Relaxed structures from a DFT study of these cases:
- a Si dangling bond (backed by two Si and one O) with added H near the interface of HfO2/nitrided SiO2 on Si(001)
- a Si dangling bond (backed by two Si and one O) near the interface of HfO2/nitrided SiO2 on Si(001)

They can include metastable forms and reference structures, such as a clean host or a free molecule. Learned potentials proposed many of the starting structures, and made any amorphous part.

A periodic cell (H5Hf33N8O122Si124, charge +1), relaxed in r2SCAN:
292
Lattice="10.8885 0 0 0 10.8885 0 0.129 1.8907 38.3862" pbc="T T T"
O 0.248 6.11 0.001
O 2.263 8.241 0.044
Si 1.684 2.232 0.236
Si 6.532 1.256 0.276
Si 9.973 4.982 0.335
Si 7.031 7.463 0.296
Si 9.165 9.772 0.308
Si 4.721 10.56 0.398
Si 3.863 4.446 0.493
Si 1.236 7.169 0.792
Si 2.825 0.567 1.5
Si 5.553 3.148 1.488
Si 0.072 3.265 1.622
Si 8.249 5.959 1.622
Si 5.489 8.681 1.614
Si 10.779 8.752 1.749
Si 8.133 0.418 1.757
Si 2.737 5.865 1.97
Si 9.573 1.871 2.95
Si 6.87 4.545 2.909
Si 1.423 10.111 2.922
Si 4.132 1.889 2.969
Si 9.481 7.333 3.104
Si 4.152 7.358 3.058
Si 6.81 9.934 3.112
Si 1.336 4.501 3.196
Si 0.073 0.544 4.336
Si 8.209 3.224 4.328
Si 5.538 5.943 4.333
Si 5.43 0.475 4.353
Si 2.787 3.179 4.442
Si 10.879 5.962 4.437
Si 2.74 8.725 4.353
Si 8.168 8.653 4.495
Si 6.849 1.819 5.659
Si 4.154 4.607 5.715
Si 1.405 7.335 5.729
Si 9.595 10.052 5.718
Si 1.401 1.847 5.79
Si 9.533 4.572 5.765
Si 6.812 7.288 5.806
Si 4.082 10.053 5.768
Si 5.474 3.155 7.017
Si 8.21 0.507 7.067
Si 0.035 3.235 7.126
Si 2.774 5.954 7.079
Si 8.232 5.989 7.136
Si 0.037 8.684 7.091
Si 5.456 8.692 7.128
Si 2.741 0.499 7.165
Si 7.017 4.379 8.275
Si 9.551 1.846 8.459
Si 4.119 1.891 8.495
Si 1.408 4.621 8.466
Si 9.613 7.325 8.513
Si 4.056 7.361 8.467
Si 1.352 10.029 8.485
Si 6.851 10.062 8.466
H 5.824 4.97 9.154
Si 5.489 0.537 9.845
Si 10.896 0.505 9.829
Si 2.672 8.658 9.836
Si 8.209 8.685 9.821
Si 8.238 3.208 9.861
Si 2.753 3.281 9.852
Si 0.101 5.97 9.887
Si 5.255 6.146 10.074
Si 4.062 10.018 11.101
Si 1.346 1.913 11.159
Si 6.79 1.971 11.228
Si 9.601 4.591 11.195
Si 6.91 7.298 11.221
Si 9.571 10.016 11.206
Si 1.453 7.292 11.335
Si 4.001 4.637 11.363
Si 5.347 8.585 12.438
Si 2.709 11.407 12.422
Si 8.199 11.454 12.45
Si 10.92 3.252 12.61
Si 8.28 5.921 12.593
Si 0.053 8.659 12.612
Si 5.443 3.349 12.677
Si 2.781 5.987 12.874
Si 6.696 10.089 13.54
Si 3.964 1.899 13.821
Si 9.531 1.817 13.904
Si 1.437 10.063 13.87
Si 9.633 7.292 14.014
Si 1.334 4.581 14.143
Si 6.861 4.711 14.066
Si 4.299 7.341 14.217
Si 7.811 8.517 14.736
Si 5.193 11.195 14.941
Si 8.351 3.341 15.234
Si 0.201 11.521 15.219
Si 2.407 2.85 15.325
Si 3.025 9.03 15.255
Si 6.48 6.722 15.364
Si 10.572 5.622 15.524
O 9.471 4.446 15.573
O 4.155 10.153 15.646
O 1.266 1.743 15.797
H 7.958 9.178 16.036
O 6.009 1.067 16.084
O 10.351 10.696 16.414
H 3.109 3.331 16.533
O 2.262 8.61 16.627
O 7.871 2.748 16.671
O 7.265 6.72 16.881
O 10.752 5.869 17.13
Si 7.006 1.506 17.252
O 7.976 11.145 17.558
Si 9.394 10.37 17.675
O 2.251 6.29 17.787
O 4.442 7.809 17.812
O 9.229 8.735 17.797
Si 2.809 7.792 17.938
Si 7.963 7.719 18.027
O 6.043 1.994 18.443
Si 0.862 5.695 18.413
O 6.795 8.745 18.455
O 4.204 3.937 18.849
O 1.407 4.167 18.771
O 10.086 11.013 18.989
Si 5.403 8.218 19.063
Si 5.63 3.291 19.304
O 8.277 6.721 19.3
N 2.383 8.336 19.451
Si 2.791 4.219 19.649
N 6.886 4.328 19.575
O 0.254 6.401 19.743
O 2.709 11.075 19.844
O 5.711 6.876 19.929
O 4.81 9.418 19.95
Si 7.011 5.915 20.073
Si 3.209 9.579 20.231
O 8.379 1.901 20.288
Si 9.575 11.753 20.328
O 2.792 5.542 20.541
O 2.833 2.901 20.679
O 0.072 1.687 20.895
O 5.468 2.685 20.914
O 9.779 4.226 21.101
Hf 1.802 7.277 21.214
Hf 7.734 3.528 21.448
O 9.393 10.587 21.418
Hf 9.741 6.33 21.524
O 10.772 8.255 21.604
Hf 1.921 11.529 21.588
Si 4.069 2.765 21.742
N 7.569 5.691 21.675
Si 10.596 3.028 21.873
N 2.681 9.433 21.865
O 8.33 8.205 21.963
Si 9.579 9.197 22.182
O 0.647 5.877 22.316
O 3.591 1.398 22.489
O 1.067 3.314 22.629
O 9.318 2.491 22.724
O 4.073 3.979 22.808
O 2.984 6.737 22.869
O 5.47 8.162 23.034
Hf 7.106 7.143 23.255
O 6.999 3.4 23.387
Hf 2.144 4.932 23.436
O 1.349 11.301 23.502
O 9.222 6.335 23.657
Hf 3.641 8.527 23.677
O 9.692 9.586 23.755
O 1.445 8.362 24.309
Hf 8.355 2.298 24.544
Hf 3.067 1.268 24.589
O 4.934 2.11 24.624
Hf 5.346 4.125 24.555
O 6.379 5.88 24.761
O 7.095 11.568 24.757
Hf 0.557 9.988 24.949
O 2.044 3.017 25.042
O 1.077 5.641 24.995
O 3.587 10.269 25.031
O 3.606 4.922 25.147
O 7.497 8.29 25.054
O 9.811 11.83 25.073
O 9.905 3.655 25.172
Hf 8.304 10.094 25.346
Hf 9.932 5.641 25.35
O 3.741 7.643 25.511
Hf 0.325 2.287 25.96
Hf 1.939 7.23 26.01
O 1.492 11.498 26.007
O 9.94 9.481 26.294
O 7.71 2.583 26.436
Hf 5.772 1.413 26.475
Hf 6.911 6.857 26.544
O 5.329 3.592 26.617
O 8.48 5.725 26.638
O 3.65 1.613 26.698
Hf 3.214 3.783 26.847
O 1.424 9.067 26.758
O 10.861 6.695 27.05
Hf 3.06 10.393 27.196
O 5.578 8.192 27.331
O 7.694 10.891 27.273
O 10.221 1.801 27.622
O 1.394 3.23 27.585
O 2.614 5.935 27.641
O 5.09 10.635 27.558
O 5.838 5.764 27.918
O 8.091 8.209 27.998
Hf 10.08 8.488 27.994
Hf 8.285 1.815 28.265
O 6.208 1.953 28.425
Hf 6.565 9.552 28.534
Hf 4.385 7.173 28.615
O 3.081 8.79 28.633
O 1.917 11.227 28.664
O 3.872 3.813 28.84
Hf 5.926 3.916 28.805
Hf 0.891 5.739 28.867
Hf 0.718 1.967 29.188
O 7.917 3.607 29.327
O 10.305 10.025 29.262
O 0.553 7.676 29.361
O 10.696 4.085 29.513
O 5.607 8.313 29.836
Hf 1.521 9.591 29.93
O 9.522 1.704 29.977
O 4.632 6.047 30.323
O 7.37 10.48 30.273
O 2.049 5.672 30.37
O 1.981 2.874 30.593
Hf 3.412 4.373 30.795
O 5.511 3.579 30.889
Hf 9.292 3.698 30.888
O 0.84 11.603 30.933
O 8.81 5.598 31.126
O 3.005 9.778 31.17
Hf 9.716 10.914 31.204
O 0.166 9.278 31.647
Hf 5.471 7.458 31.72
Si 6.695 10.656 31.847
Si 6.031 2.658 32.147
N 5.541 11.945 32.053
O 7.715 2.767 32.3
O 0.147 4.114 32.332
Hf 1.177 2.259 32.382
N 5.711 9.372 32.38
Si 8.463 6.388 32.499
O 9.104 7.897 32.541
N 10.11 1.725 32.594
O 6.885 6.477 32.639
O 0.542 6.683 32.605
Hf 3.996 10.46 32.64
Si 10.702 8.137 32.725
N 8.159 10.973 32.659
O 3.071 3.856 32.814
O 3.985 6.945 32.884
Si 8.579 12.482 33.277
Si 10.88 5.353 33.359
O 5.562 3.424 33.502
O 2.59 12.041 33.482
O 9.283 5.57 33.661
O 2.933 9.49 34.021
Si 4.13 3.87 34.072
O 0.315 8.66 34.169
Si 3.96 6.791 34.481
O 0.715 5.048 34.783
Si 1.816 8.624 34.778
O 8.273 1.893 34.865
O 1.027 2.508 34.855
O 4.245 5.253 34.867
Si 2.486 1.744 35.003
O 2.474 7.161 35.013
O 3.658 2.812 35.214
O 5.13 7.685 35.205
Si 0.436 3.785 35.748
O 9.738 3.716 35.982
O 1.607 9.246 36.248
Si 8.678 2.532 36.306
O 2.509 11.664 36.257
O 4.263 9.713 36.636
Si 5.143 8.349 36.669
Si 2.739 10.192 36.864
O 7.391 3.105 37.146
O 1.212 3.725 37.152
O 6.597 8.729 37.272
O 9.553 12.402 37.251
H 9.596 6.356 37.425
H 4.613 12.111 37.367
O 4.475 7.272 37.66
O 2.921 5.267 38.271
O 8.258 10.481 38.26

A periodic cell (H5Hf33N8O122Si124, charge +1), relaxed in r2SCAN:
292
Lattice="10.8885 0 0 0 10.8885 0 0.129 1.8907 38.3862" pbc="T T T"
O 2.279 8.247 0.04
Si 1.692 2.236 0.234
Si 6.543 1.255 0.272
Si 10.001 4.985 0.318
Si 7.04 7.471 0.298
Si 9.173 9.781 0.309
Si 4.737 10.554 0.386
Si 3.876 4.45 0.49
Si 1.252 7.175 0.785
Si 2.832 0.55 1.476
Si 5.567 3.147 1.48
Si 0.082 3.271 1.625
Si 8.282 5.966 1.599
Si 5.503 8.69 1.626
Si 10.787 8.75 1.746
Si 8.141 0.423 1.761
Si 2.751 5.869 1.967
Si 4.148 1.86 2.944
Si 6.92 4.537 2.875
Si 1.434 10.107 2.92
Si 9.583 1.873 2.954
Si 9.492 7.335 3.105
Si 4.159 7.358 3.059
Si 6.821 9.947 3.128
Si 1.342 4.52 3.195
Si 0.078 0.541 4.336
Si 8.223 3.224 4.339
Si 5.62 5.97 4.28
Si 5.446 0.493 4.377
Si 2.759 3.123 4.395
Si 2.756 8.733 4.362
Si 10.87 5.955 4.453
Si 8.174 8.652 4.501
Si 4.375 4.386 5.495
Si 6.854 1.85 5.699
Si 1.336 7.408 5.723
Si 9.576 10.077 5.725
Si 1.396 1.835 5.808
Si 9.518 4.584 5.785
Si 6.841 7.283 5.832
Si 4.09 10.062 5.777
H 3.506 5.422 6.317
Si 8.203 0.521 7.085
Si 5.534 3.187 7.124
Si 10.906 3.233 7.127
Si 5.455 8.692 7.128
Si 10.879 8.726 7.122
Si 2.742 0.494 7.176
Si 8.202 5.943 7.182
Si 2.546 6.203 7.324
Si 4.104 1.894 8.5
Si 9.521 1.874 8.483
Si 1.358 4.59 8.527
Si 6.814 4.602 8.501
Si 9.582 7.324 8.517
Si 1.353 10.034 8.505
Si 6.848 10.062 8.479
Si 4.134 7.375 8.558
Si 10.884 0.521 9.839
Si 8.182 3.262 9.844
Si 8.191 8.675 9.846
Si 5.488 0.55 9.856
Si 2.768 3.279 9.879
Si 5.452 5.933 9.88
Si 0.065 5.986 9.921
Si 2.685 8.671 9.868
Si 4.067 10.04 11.126
Si 1.339 1.921 11.169
Si 6.808 1.975 11.236
Si 9.568 4.588 11.211
Si 6.851 7.279 11.202
Si 9.573 10.009 11.207
Si 4.079 4.65 11.309
Si 1.463 7.29 11.345
Si 5.356 8.592 12.441
Si 2.706 11.423 12.436
Si 8.207 11.449 12.452
Si 10.915 3.263 12.613
Si 8.26 5.948 12.588
Si 0.06 8.659 12.619
Si 5.45 3.344 12.679
Si 2.827 5.975 12.835
Si 6.699 10.094 13.544
Si 3.97 1.907 13.833
Si 9.534 1.82 13.903
Si 1.439 10.069 13.876
Si 9.629 7.296 14.013
Si 1.355 4.593 14.12
Si 6.866 4.717 14.069
Si 4.303 7.346 14.211
Si 7.814 8.525 14.743
Si 5.2 11.196 14.946
Si 8.362 3.349 15.232
Si 0.204 11.531 15.221
Si 2.408 2.863 15.323
Si 3.03 9.03 15.254
Si 6.485 6.727 15.368
Si 10.587 5.627 15.511
O 9.503 4.435 15.568
O 4.164 10.148 15.646
O 1.267 1.757 15.797
H 7.961 9.183 16.045
O 6.014 1.064 16.093
O 10.358 10.706 16.419
H 3.1 3.354 16.534
O 2.268 8.611 16.628
O 7.877 2.755 16.668
O 7.27 6.726 16.888
O 10.769 5.878 17.118
Si 7.014 1.514 17.253
O 7.985 11.156 17.569
Si 9.402 10.378 17.678
O 2.266 6.292 17.793
O 4.453 7.818 17.814
O 9.239 8.742 17.802
Si 2.82 7.797 17.938
Si 7.972 7.726 18.028
O 6.05 2.005 18.443
Si 0.87 5.7 18.406
O 6.806 8.754 18.461
O 1.412 4.172 18.771
O 4.21 3.947 18.852
O 10.096 11.017 18.994
Si 5.412 8.227 19.065
Si 5.637 3.3 19.303
O 8.287 6.729 19.304
N 2.392 8.342 19.451
Si 2.795 4.225 19.649
N 6.893 4.337 19.576
O 0.261 6.407 19.737
O 2.717 11.082 19.842
O 5.717 6.884 19.932
O 4.819 9.426 19.953
Si 7.018 5.923 20.073
Si 3.217 9.586 20.23
O 8.387 1.91 20.29
Si 9.582 11.76 20.329
O 2.794 5.544 20.548
O 2.84 2.904 20.677
O 0.079 1.695 20.896
O 5.476 2.693 20.914
O 9.785 4.233 21.098
Hf 1.808 7.286 21.209
Hf 7.74 3.536 21.447
O 9.397 10.598 21.423
Hf 9.747 6.338 21.515
O 10.777 8.265 21.598
Hf 1.928 11.537 21.584
Si 4.076 2.771 21.74
N 7.576 5.699 21.675
Si 10.603 3.037 21.872
N 2.688 9.442 21.864
O 8.336 8.213 21.962
Si 9.586 9.205 22.179
O 0.651 5.887 22.314
O 3.598 1.404 22.488
O 1.075 3.325 22.627
O 9.326 2.502 22.726
O 4.079 3.986 22.806
O 2.991 6.747 22.867
O 5.479 8.17 23.033
Hf 7.115 7.149 23.252
O 7.006 3.407 23.388
Hf 2.151 4.943 23.429
O 1.356 11.31 23.5
O 9.227 6.344 23.655
Hf 3.65 8.536 23.672
O 9.7 9.591 23.754
O 1.452 8.37 24.306
Hf 8.363 2.306 24.543
Hf 3.073 1.275 24.586
O 4.94 2.118 24.623
Hf 5.352 4.132 24.551
O 6.385 5.886 24.76
O 7.102 11.575 24.756
Hf 0.565 9.996 24.946
O 2.05 3.023 25.043
O 1.085 5.647 24.991
O 3.594 10.277 25.028
O 3.612 4.928 25.145
O 7.505 8.296 25.054
O 9.818 11.837 25.071
O 9.912 3.662 25.173
Hf 9.94 5.649 25.346
Hf 8.312 10.1 25.342
O 3.748 7.652 25.508
Hf 0.331 2.294 25.96
Hf 1.947 7.238 26.004
O 1.498 11.505 26.006
O 9.948 9.49 26.293
O 7.719 2.586 26.438
Hf 5.78 1.419 26.471
Hf 6.92 6.862 26.541
O 5.336 3.598 26.616
O 8.489 5.731 26.636
O 3.658 1.62 26.697
Hf 3.22 3.787 26.842
O 1.433 9.074 26.755
O 10.869 6.704 27.047
Hf 3.068 10.4 27.191
O 5.586 8.197 27.327
O 7.704 10.895 27.271
O 10.228 1.805 27.624
O 1.401 3.237 27.586
O 2.623 5.943 27.639
O 5.099 10.64 27.551
O 5.846 5.77 27.917
O 8.099 8.214 27.997
Hf 10.088 8.496 27.991
Hf 8.292 1.813 28.265
O 6.215 1.956 28.424
Hf 6.572 9.557 28.528
Hf 4.392 7.179 28.61
O 3.09 8.797 28.631
O 1.926 11.234 28.662
O 3.879 3.818 28.838
Hf 5.931 3.92 28.797
Hf 0.901 5.749 28.861
Hf 0.727 1.972 29.187
O 7.923 3.615 29.318
O 10.314 10.033 29.262
O 0.563 7.685 29.357
O 10.7 4.101 29.505
O 5.615 8.318 29.832
Hf 1.53 9.597 29.925
O 9.532 1.715 29.983
O 4.634 6.056 30.322
O 7.374 10.49 30.266
O 2.054 5.676 30.369
O 1.983 2.883 30.592
Hf 3.419 4.379 30.791
O 5.525 3.589 30.886
Hf 9.292 3.719 30.87
O 0.852 11.607 30.931
O 8.811 5.615 31.121
O 3.015 9.785 31.166
Hf 9.728 10.918 31.206
O 0.178 9.28 31.645
Hf 5.474 7.466 31.715
Si 6.701 10.664 31.84
N 5.549 11.955 32.05
Si 6.046 2.666 32.143
O 7.733 2.77 32.298
O 0.14 4.11 32.332
Hf 1.182 2.259 32.381
N 5.717 9.381 32.374
Si 8.465 6.401 32.497
O 9.111 7.907 32.54
N 10.13 1.7 32.617
O 6.888 6.49 32.638
O 0.545 6.683 32.596
Hf 4.005 10.47 32.635
Si 10.711 8.14 32.72
N 8.164 10.975 32.654
O 3.084 3.864 32.812
O 3.988 6.957 32.884
Si 8.59 12.478 33.278
Si 10.88 5.355 33.353
O 5.578 3.434 33.499
O 2.602 12.049 33.483
O 9.284 5.578 33.657
O 2.942 9.497 34.017
Si 4.144 3.879 34.067
O 0.326 8.657 34.166
Si 3.97 6.799 34.48
O 0.718 5.056 34.777
Si 1.825 8.632 34.775
O 8.277 1.889 34.867
O 1.042 2.518 34.858
O 4.256 5.261 34.864
Si 2.501 1.756 35.002
O 2.488 7.172 35.022
O 3.674 2.821 35.212
O 5.145 7.69 35.204
Si 0.443 3.794 35.743
O 9.745 3.718 35.975
O 1.61 9.265 36.24
Si 8.688 2.534 36.301
O 2.527 11.679 36.261
O 4.269 9.716 36.63
Si 5.151 8.355 36.666
Si 2.748 10.202 36.857
O 7.403 3.107 37.145
O 1.212 3.742 37.153
O 6.602 8.739 37.276
O 9.566 12.41 37.254
H 9.628 6.353 37.409
H 4.648 12.09 37.356
O 4.485 7.278 37.66
O 2.934 5.268 38.276
O 8.259 10.495 38.261
O 0.41 7.998 38.374

A periodic cell (H5Hf33N8O122Si124, charge +1), relaxed in r2SCAN:
292
Lattice="10.8885 0 0 0 10.8885 0 0.129 1.8907 38.3862" pbc="T T T"
O 0.233 6.129 -0.001
O 2.25 8.259 0.041
Si 1.673 2.255 0.237
Si 6.534 1.277 0.279
Si 9.957 5.003 0.333
Si 7.023 7.487 0.303
Si 9.162 9.789 0.319
Si 4.717 10.593 0.387
Si 3.86 4.463 0.496
Si 1.223 7.188 0.787
Si 2.817 0.584 1.495
Si 5.551 3.165 1.491
Si 0.053 3.283 1.62
Si 8.239 5.979 1.628
Si 5.487 8.727 1.61
Si 8.126 0.434 1.768
Si 10.773 8.767 1.758
Si 2.729 5.885 1.965
Si 6.863 4.559 2.914
Si 1.415 10.133 2.925
Si 4.138 1.895 2.966
Si 9.56 1.891 2.963
Si 4.133 7.408 3.03
Si 9.472 7.349 3.111
Si 6.804 9.961 3.135
Si 1.315 4.527 3.19
Si 0.063 0.56 4.344
Si 8.208 3.254 4.35
Si 5.556 6.024 4.292
Si 5.421 0.499 4.385
Si 2.745 3.15 4.416
Si 2.728 8.751 4.357
Si 10.859 5.975 4.45
Si 8.16 8.662 4.509
Si 3.929 4.834 5.505
Si 6.869 1.832 5.688
Si 1.356 7.387 5.727
Si 9.587 10.067 5.731
Si 1.386 1.848 5.818
Si 9.526 4.588 5.792
Si 6.825 7.292 5.842
Si 4.083 10.053 5.781
H 4.912 4.144 6.542
Si 8.217 0.507 7.098
Si 0.025 3.24 7.146
Si 2.709 6.036 7.101
Si 5.451 8.688 7.144
Si 10.897 8.705 7.116
Si 2.736 0.484 7.172
Si 8.202 5.939 7.18
Si 5.699 3.012 7.334
Si 9.543 1.859 8.49
Si 1.411 4.614 8.477
Si 4.12 7.306 8.495
Si 9.597 7.311 8.517
Si 1.367 10.009 8.509
Si 6.858 10.048 8.487
Si 4.085 1.841 8.558
Si 6.885 4.595 8.576
Si 10.903 0.499 9.843
Si 2.712 8.619 9.837
Si 8.206 8.659 9.849
Si 5.509 0.513 9.89
Si 8.239 3.231 9.893
Si 2.763 3.286 9.882
Si 5.453 5.926 9.878
Si 0.103 5.966 9.898
Si 4.07 9.991 11.125
Si 1.352 1.907 11.172
Si 9.62 4.583 11.225
Si 6.863 7.264 11.202
Si 9.585 9.995 11.211
Si 6.823 1.96 11.257
Si 4.093 4.636 11.313
Si 1.479 7.275 11.337
Si 2.72 11.397 12.428
Si 5.373 8.571 12.452
Si 8.222 11.429 12.466
Si 0.054 3.246 12.631
Si 8.278 5.931 12.584
Si 0.075 8.642 12.615
Si 5.461 3.331 12.688
Si 2.839 5.962 12.838
Si 6.714 10.074 13.557
Si 3.982 1.881 13.828
Si 9.55 1.804 13.912
Si 1.451 10.052 13.877
Si 9.646 7.278 14.01
Si 1.38 4.576 14.136
Si 6.884 4.704 14.07
Si 4.317 7.326 14.219
Si 7.833 8.504 14.748
Si 5.211 11.178 14.951
Si 8.375 3.334 15.236
Si 0.218 11.512 15.228
Si 2.429 2.837 15.329
Si 3.041 9.013 15.255
Si 6.5 6.71 15.375
Si 10.601 5.611 15.514
O 9.517 4.418 15.572
O 4.173 10.132 15.652
O 1.284 1.735 15.804
H 7.988 9.163 16.048
O 6.015 1.056 16.1
O 10.369 10.69 16.427
H 3.131 3.316 16.539
O 2.273 8.596 16.627
O 7.883 2.745 16.672
O 7.28 6.712 16.898
O 10.774 5.87 17.121
Si 7.019 1.505 17.257
O 7.992 11.146 17.57
Si 9.408 10.369 17.685
O 2.271 6.28 17.799
O 4.456 7.807 17.818
O 9.245 8.733 17.816
Si 2.823 7.786 17.94
Si 7.978 7.717 18.037
O 6.056 1.997 18.449
Si 0.873 5.691 18.41
O 6.809 8.744 18.465
O 1.413 4.163 18.776
O 4.212 3.937 18.858
O 10.099 11.015 18.999
Si 5.414 8.22 19.067
Si 5.64 3.291 19.309
O 8.29 6.721 19.317
N 2.394 8.335 19.452
N 6.894 4.33 19.582
Si 2.796 4.216 19.653
O 0.263 6.399 19.741
O 2.717 11.076 19.842
O 5.718 6.878 19.938
O 4.82 9.42 19.953
Si 7.017 5.916 20.081
Si 3.217 9.58 20.23
O 8.386 1.906 20.296
Si 9.581 11.755 20.334
O 2.794 5.535 20.553
O 2.839 2.896 20.682
O 0.077 1.689 20.905
O 5.476 2.685 20.92
O 9.784 4.227 21.106
Hf 1.806 7.28 21.21
O 9.39 10.592 21.424
Hf 7.739 3.529 21.455
Hf 9.745 6.333 21.518
O 10.775 8.26 21.599
Hf 1.929 11.531 21.585
Si 4.076 2.764 21.744
N 7.573 5.691 21.684
Si 10.602 3.031 21.88
N 2.687 9.437 21.863
O 8.334 8.206 21.966
Si 9.584 9.199 22.181
O 0.649 5.884 22.317
O 3.597 1.398 22.493
O 1.074 3.322 22.632
O 9.325 2.497 22.735
O 4.077 3.98 22.81
O 2.989 6.743 22.868
O 5.478 8.167 23.036
Hf 7.113 7.144 23.257
O 7.004 3.402 23.397
Hf 2.148 4.94 23.432
O 1.354 11.306 23.501
O 9.226 6.339 23.661
Hf 3.648 8.533 23.673
O 9.698 9.588 23.756
O 1.448 8.367 24.306
Hf 3.067 1.272 24.589
O 4.936 2.114 24.628
Hf 8.361 2.304 24.554
Hf 5.347 4.128 24.554
O 6.381 5.882 24.764
O 7.099 11.572 24.761
Hf 0.562 9.994 24.947
O 1.082 5.644 24.995
O 3.587 10.275 25.031
O 2.042 3.018 25.052
O 3.607 4.921 25.148
O 7.503 8.291 25.057
O 9.815 11.834 25.079
O 9.909 3.659 25.184
Hf 8.309 10.096 25.342
Hf 9.937 5.647 25.353
O 3.745 7.647 25.506
Hf 0.324 2.29 25.975
Hf 1.943 7.238 26.003
O 1.493 11.503 26.009
O 9.945 9.488 26.295
Hf 5.779 1.415 26.474
O 7.719 2.57 26.453
Hf 6.916 6.858 26.545
O 5.333 3.593 26.62
O 8.485 5.727 26.642
O 3.653 1.618 26.701
Hf 3.213 3.778 26.844
O 1.432 9.075 26.755
O 10.865 6.711 27.049
Hf 3.062 10.4 27.195
O 5.58 8.193 27.326
O 7.702 10.885 27.273
O 5.094 10.636 27.548
O 10.219 1.8 27.64
O 1.396 3.229 27.595
O 2.623 5.946 27.641
O 5.838 5.766 27.919
O 8.095 8.21 28.002
Hf 10.081 8.503 27.998
Hf 8.287 1.791 28.284
O 6.21 1.947 28.431
Hf 6.565 9.552 28.528
Hf 4.385 7.177 28.61
O 3.085 8.8 28.634
O 1.92 11.238 28.667
O 3.869 3.81 28.843
Hf 5.918 3.913 28.792
Hf 0.904 5.764 28.863
Hf 0.724 1.971 29.201
O 7.917 3.622 29.297
O 10.307 10.042 29.268
O 0.56 7.694 29.36
O 10.683 4.135 29.491
O 5.609 8.317 29.831
Hf 1.526 9.6 29.931
O 9.535 1.735 30.017
O 4.622 6.058 30.325
O 7.357 10.507 30.254
O 2.05 5.677 30.376
O 1.958 2.895 30.603
Hf 9.262 3.768 30.831
Hf 3.412 4.377 30.797
O 5.538 3.596 30.887
O 0.856 11.603 30.938
O 8.782 5.653 31.114
O 3.01 9.783 31.172
Hf 9.731 10.916 31.23
O 0.175 9.269 31.646
Hf 5.455 7.473 31.716
Si 6.688 10.673 31.83
Si 6.062 2.673 32.144
N 5.544 11.967 32.05
O 7.757 2.765 32.3
O 10.973 4.081 32.336
Hf 1.163 2.243 32.399
N 5.706 9.389 32.366
Si 8.443 6.42 32.506
O 0.516 6.663 32.582
O 9.1 7.919 32.558
Hf 3.998 10.477 32.639
N 10.158 1.612 32.699
O 6.867 6.505 32.651
Si 10.705 8.13 32.722
N 8.145 10.97 32.65
O 3.094 3.872 32.816
O 3.976 6.963 32.892
Si 10.847 5.342 33.347
Si 8.592 12.458 33.298
O 5.595 3.446 33.499
O 2.608 12.054 33.488
O 9.255 5.578 33.655
O 2.941 9.497 34.022
Si 4.159 3.884 34.068
O 0.33 8.638 34.165
Si 3.97 6.802 34.487
O 0.698 5.059 34.767
Si 1.826 8.628 34.779
O 8.251 1.883 34.88
O 1.056 2.531 34.86
O 4.268 5.265 34.869
Si 2.511 1.764 35.005
O 2.489 7.17 35.036
O 3.692 2.822 35.212
O 5.139 7.701 35.209
Si 0.437 3.798 35.741
O 9.738 3.712 35.965
O 1.602 9.267 36.241
Si 8.676 2.537 36.306
O 2.522 11.685 36.262
O 4.258 9.723 36.647
Si 5.144 8.364 36.672
Si 2.734 10.208 36.862
O 7.398 3.125 37.153
O 1.202 3.756 37.153
O 6.595 8.752 37.279
O 9.553 12.419 37.264
H 9.578 6.376 37.424
H 4.619 12.137 37.357
O 4.484 7.282 37.665
O 2.913 5.288 38.28
O 8.258 10.497 38.27
